Relaxed crystal structures

V6GaGe (Pm-3), relaxed in r2SCAN:
{"group": "Pm-3", "cell": {"a": 4.768}, "sites": [["V", "6f", 0.251, 0, 0.5], ["Ga", "1a", 0, 0, 0], ["Ge", "1b", 0.5, 0.5, 0.5]]}
